Relaxed structures from a DFT study of the gas-phase reaction WCl5 + HOSiH2OSiH2OH → W(OSiH2OSiH2OH)Cl4 + HCl; second reactant: a molecular model of a pair of neighbouring silanols, surface modeled: silica

They can include metastable forms and fragments. Learned potentials proposed many of the starting structures.

A free molecule (4 Cl, 5 H, 3 O, 2 Si and 1 W atoms, doublet), relaxed in ωB97X-D3(BJ):
15
pbc="F F F"
W -0.544 1.412 0.744
Cl -2.249 2.154 -0.652
Cl -1.495 2.185 2.629
Cl 1.343 0.508 1.831
Cl 0.714 3.259 0.273
O -1.222 -0.304 0.744
Si -0.643 -1.858 0.671
H -0.103 -2.244 1.985
H -1.753 -2.724 0.23
O 0.528 -1.872 -0.477
Si 1.295 -0.718 -1.322
H 2.65 -0.458 -0.821
H 1.256 -1.036 -2.764
O 0.387 0.704 -1.165
H -0.164 0.992 -1.907

The reactants' complex (5 Cl, 6 H, 3 O, 2 Si and 1 W atoms, doublet), relaxed in ωB97X-D3(BJ):
17
pbc="F F F"
W -0.904 0.858 -2.158
Cl -1.431 2.883 -1.276
Cl -3.01 0.065 -1.549
Cl -0.255 -1.297 -2.569
Cl -1.494 1.33 -4.275
Cl 1.297 1.544 -2.437
O -0.36 0.372 -0.139
H 0.591 0.515 0.097
Si -1.177 -0.653 0.938
H -2.296 0.078 1.549
H -1.546 -1.902 0.258
O -0.039 -0.96 2.079
Si 1.578 -0.844 2.234
H 2.245 -2.142 1.978
H 1.902 -0.319 3.575
O 2.013 0.246 1.05
H 2.886 0.228 0.645
